Relaxed structures from a DFT study of SiF4 adsorbed on amorphous Al2O3 with 7.2 F per nm²

They can include metastable forms and reference structures, such as a clean host or a free molecule. Learned potentials proposed many of the starting structures, and made any amorphous part.

A slab (Al36F12H6O53Si), relaxed in r2SCAN+rVV10 with the first 52 atoms held:
108
Lattice="10.3634 0 0 -0.0736 10.699 0 0 0 28" pbc="T T F"
H 0.559 4.656 5
H 9.607 0.713 5.199
H 5.632 10.403 5.731
O 0.467 5.129 5.829
O 9.748 10.666 5.761
H 9.216 6.821 6.071
O 5.081 10.394 6.52
H 5.85 3.325 6.611
H 1.074 0.032 6.696
O 8.667 6.339 6.703
O 9.895 2.857 6.856
O 7.309 9.059 6.923
O 7.394 1.112 7.008
O 5.21 2.731 7.013
O 2.407 3.369 7.13
Al 9.449 4.684 7.081
Al 1.776 5.05 7.104
O 2.843 6.349 7.106
Al 8.641 10.293 7.097
O 1.708 0.529 7.281
Al 1.059 2.227 7.485
Al 5.694 1.061 7.626
O 7.882 4.029 7.639
O 9.609 8.793 7.656
Al 8.473 2.212 7.85
Al 5.698 9.097 7.78
Al 8.071 7.673 7.858
O 3.776 9.044 8.201
Al 3.864 3.176 8.336
O 0.419 4.942 8.326
O 9.387 0.712 8.424
Al 3.141 7.388 8.432
O 4.031 1.361 8.509
O 6.329 7.542 8.528
Al 2.936 10.63 8.5
O 5.972 10.427 8.972
Al 6.879 4.149 9.114
O 0.801 2.328 9.245
O 5.134 4.168 9.174
Al 10.305 8.272 9.16
O 1.593 7.613 9.329
O 9.011 7.104 9.36
O 7.605 2.534 9.503
O 2.728 4.054 9.619
Al 0.226 0.58 9.739
O 4.096 6.629 9.674
Al 0.954 4.024 9.782
O 1.936 10.629 9.955
O 7.274 5.504 10.122
Al 5.875 6.843 10.183
O 9.971 9.604 10.252
Al 4.009 4.947 10.604
Al 8.884 5.938 10.69
Al 5.896 10.083 10.676
O 10.07 4.602 10.887
Al 8.138 1.833 11.039
Al 1.979 7.25 11.044
O 9.822 1.273 11.239
O 6.343 8.371 11.208
O 7.037 0.536 11.461
O 2.468 5.643 11.521
O 5.215 5.707 11.643
O 4.466 10.546 11.646
O 0.297 7.433 11.661
Al 2.606 10.428 11.686
Al 10.065 9.139 11.907
O 2.757 8.537 11.986
O 8.061 3.244 12.093
O 2.315 1.423 12.329
O 5.253 2.476 12.285
O 8.612 5.891 12.507
O 0.89 10.182 12.596
Al 9.574 4.254 12.697
Al 0.464 1.205 12.772
Al 5.772 0.686 12.922
F 0.47 3.014 12.939
O 8.827 8.49 12.941
Al 3.644 2.321 13.034
Al 7.038 8.481 12.961
Al 6.653 3.155 13.193
Al 2.256 5.246 13.266
Al 5.089 5.913 13.381
Al 9.96 6.964 13.372
O 3.316 3.937 13.454
O 0.536 5.427 13.47
Al 2.738 8.158 13.733
O 6.588 9.985 13.689
O 6.46 7.031 13.778
O 3.449 6.543 13.856
F 4.322 1.025 14.033
O 6.87 1.665 14.044
O 6.175 4.637 14.011
O 9.549 1.211 14.08
Al 7.667 5.643 14.113
F 1.034 7.87 14.167
O 8.678 4.08 14.367
Al 7.932 0.36 14.669
F 3.373 9.349 14.651
F 8.92 6.676 14.858
Al 9.281 2.624 15.187
F 2.317 2.129 15.284
F 8.373 9.792 15.619
F 2.151 4.708 15.863
F 8.198 1.672 16.13
F 0.19 3.084 16.156
Si 2.655 3.284 16.308
F 4.222 3.38 16.289
F 2.245 2.937 17.764

A slab (Al36F12H6O53Si), relaxed in r2SCAN+rVV10 with the first 52 atoms held:
108
Lattice="10.3634 0 0 -0.0736 10.699 0 0 0 28" pbc="T T F"
H 0.559 4.656 5
H 9.607 0.713 5.199
H 5.632 10.403 5.731
O 0.467 5.129 5.829
O 9.748 10.666 5.761
H 9.216 6.821 6.071
O 5.081 10.394 6.52
H 5.85 3.325 6.611
H 1.074 0.032 6.696
O 8.667 6.339 6.703
O 9.895 2.857 6.856
O 7.309 9.059 6.923
O 7.394 1.112 7.008
O 5.21 2.731 7.013
O 2.407 3.369 7.13
Al 9.449 4.684 7.081
Al 1.776 5.05 7.104
O 2.843 6.349 7.106
Al 8.641 10.293 7.097
O 1.708 0.529 7.281
Al 1.059 2.227 7.485
Al 5.694 1.061 7.626
O 7.882 4.029 7.639
O 9.609 8.793 7.656
Al 8.473 2.212 7.85
Al 5.698 9.097 7.78
Al 8.071 7.673 7.858
O 3.776 9.044 8.201
Al 3.864 3.176 8.336
O 0.419 4.942 8.326
O 9.387 0.712 8.424
Al 3.141 7.388 8.432
O 4.031 1.361 8.509
O 6.329 7.542 8.528
Al 2.936 10.63 8.5
O 5.972 10.427 8.972
Al 6.879 4.149 9.114
O 0.801 2.328 9.245
O 5.134 4.168 9.174
Al 10.305 8.272 9.16
O 1.593 7.613 9.329
O 9.011 7.104 9.36
O 7.605 2.534 9.503
O 2.728 4.054 9.619
Al 0.226 0.58 9.739
O 4.096 6.629 9.674
Al 0.954 4.024 9.782
O 1.936 10.629 9.955
O 7.274 5.504 10.122
Al 5.875 6.843 10.183
O 9.971 9.604 10.252
Al 4.009 4.947 10.604
Al 8.888 5.925 10.69
Al 5.906 10.118 10.679
O 10.059 4.569 10.906
Al 1.992 7.243 11.043
Al 8.158 1.854 11.059
O 9.852 1.282 11.248
O 6.339 8.394 11.178
O 7.032 0.571 11.494
O 2.471 5.627 11.529
O 5.205 5.72 11.648
O 4.479 10.578 11.65
O 0.31 7.45 11.663
Al 2.633 10.43 11.66
Al 10.085 9.159 11.909
O 2.801 8.521 11.969
O 2.343 1.469 12.231
O 8.052 3.221 12.162
O 5.279 2.511 12.399
O 8.583 5.941 12.486
O 0.968 10.166 12.561
Al 0.567 1.181 12.772
Al 9.526 4.244 12.761
Al 5.735 0.733 12.938
Al 7.031 8.486 12.889
O 8.818 8.537 12.931
Al 3.628 2.344 13.049
F 0.259 2.885 13.136
Al 6.708 3.185 13.344
Al 2.224 5.233 13.276
Al 9.947 6.962 13.346
O 0.505 5.413 13.432
Al 5.063 5.955 13.383
O 3.178 3.88 13.572
F 9.327 0.602 13.707
Al 2.722 8.159 13.721
O 6.541 9.963 13.666
O 6.416 7.094 13.758
O 3.414 6.533 13.858
O 6.127 4.696 14.037
F 4.253 1.026 14.052
Al 7.609 5.742 14.137
F 1.017 7.872 14.146
O 6.855 1.667 14.182
O 8.61 4.245 14.372
Al 7.809 0.277 14.575
F 3.36 9.35 14.637
F 1.244 1.177 14.674
F 8.895 6.791 14.83
Al 9.3 3.953 16.002
F 8.141 10.302 16.008
O 9.694 2.242 16.095
Si 0.667 1.429 16.2
F 0.384 4.758 16.183
F 0.474 10.682 16.763
F 1.867 2.143 16.895
F 8.029 4.535 16.905

A slab (Al36F8H6O53), relaxed in r2SCAN+rVV10 with the first 52 atoms held:
103
Lattice="10.3634 0 0 -0.0736 10.699 0 0 0 28" pbc="T T F"
H 0.559 4.656 5
H 9.607 0.713 5.199
H 5.632 10.403 5.731
O 0.467 5.129 5.829
O 9.748 10.666 5.761
H 9.216 6.821 6.071
O 5.081 10.394 6.52
H 5.85 3.325 6.611
H 1.074 0.032 6.696
O 8.667 6.339 6.703
O 9.895 2.857 6.856
O 7.309 9.059 6.923
O 7.394 1.112 7.008
O 5.21 2.731 7.013
O 2.407 3.369 7.13
Al 9.449 4.684 7.081
Al 1.776 5.05 7.104
O 2.843 6.349 7.106
Al 8.641 10.293 7.097
O 1.708 0.529 7.281
Al 1.059 2.227 7.485
Al 5.694 1.061 7.626
O 7.882 4.029 7.639
O 9.609 8.793 7.656
Al 8.473 2.212 7.85
Al 5.698 9.097 7.78
Al 8.071 7.673 7.858
O 3.776 9.044 8.201
Al 3.864 3.176 8.336
O 0.419 4.942 8.326
O 9.387 0.712 8.424
Al 3.141 7.388 8.432
O 4.031 1.361 8.509
O 6.329 7.542 8.528
Al 2.936 10.63 8.5
O 5.972 10.427 8.972
Al 6.879 4.149 9.114
O 0.801 2.328 9.245
O 5.134 4.168 9.174
Al 10.305 8.272 9.16
O 1.593 7.613 9.329
O 9.011 7.104 9.36
O 7.605 2.534 9.503
O 2.728 4.054 9.619
Al 0.226 0.58 9.739
O 4.096 6.629 9.674
Al 0.954 4.024 9.782
O 1.936 10.629 9.955
O 7.274 5.504 10.122
Al 5.875 6.843 10.183
O 9.971 9.604 10.252
Al 4.009 4.947 10.604
Al 8.885 5.939 10.724
Al 5.913 10.062 10.651
O 10.066 4.581 10.907
Al 1.968 7.229 11.047
Al 8.142 1.824 11.054
O 9.825 1.279 11.199
O 6.347 8.393 11.247
O 6.981 0.554 11.473
O 2.478 5.613 11.526
O 5.21 5.733 11.635
O 4.453 10.504 11.623
O 0.293 7.443 11.664
Al 2.575 10.405 11.682
Al 10.055 9.159 11.92
O 2.79 8.497 11.97
O 8.061 3.166 12.184
O 2.365 1.393 12.394
O 8.615 5.921 12.521
O 0.95 10.154 12.535
O 5.359 2.353 12.605
Al 0.399 1.15 12.784
Al 9.567 4.246 12.775
Al 5.627 0.572 12.854
F 0.401 2.937 13.013
O 8.821 8.527 12.963
Al 7.058 8.569 13.01
Al 3.636 2.272 13.204
Al 2.268 5.203 13.263
Al 6.751 3.175 13.363
Al 5.132 6.008 13.364
Al 9.945 6.946 13.356
O 0.563 5.426 13.49
O 3.231 3.854 13.593
Al 2.735 8.12 13.714
O 6.642 10.164 13.745
O 3.455 6.507 13.847
O 9.455 0.784 13.856
O 6.154 4.704 13.945
O 6.448 7.142 13.86
F 4.32 0.919 14.151
F 1.042 7.878 14.157
O 8.708 4.242 14.371
Al 7.616 5.731 14.392
F 3.469 9.271 14.61
Al 8.004 0.475 14.689
O 7.181 2.143 14.797
F 8.964 6.808 14.884
Al 8.101 3.385 15.761
F 7.329 4.953 16.167
F 7.988 10.438 16.162
F 8.96 2.763 17
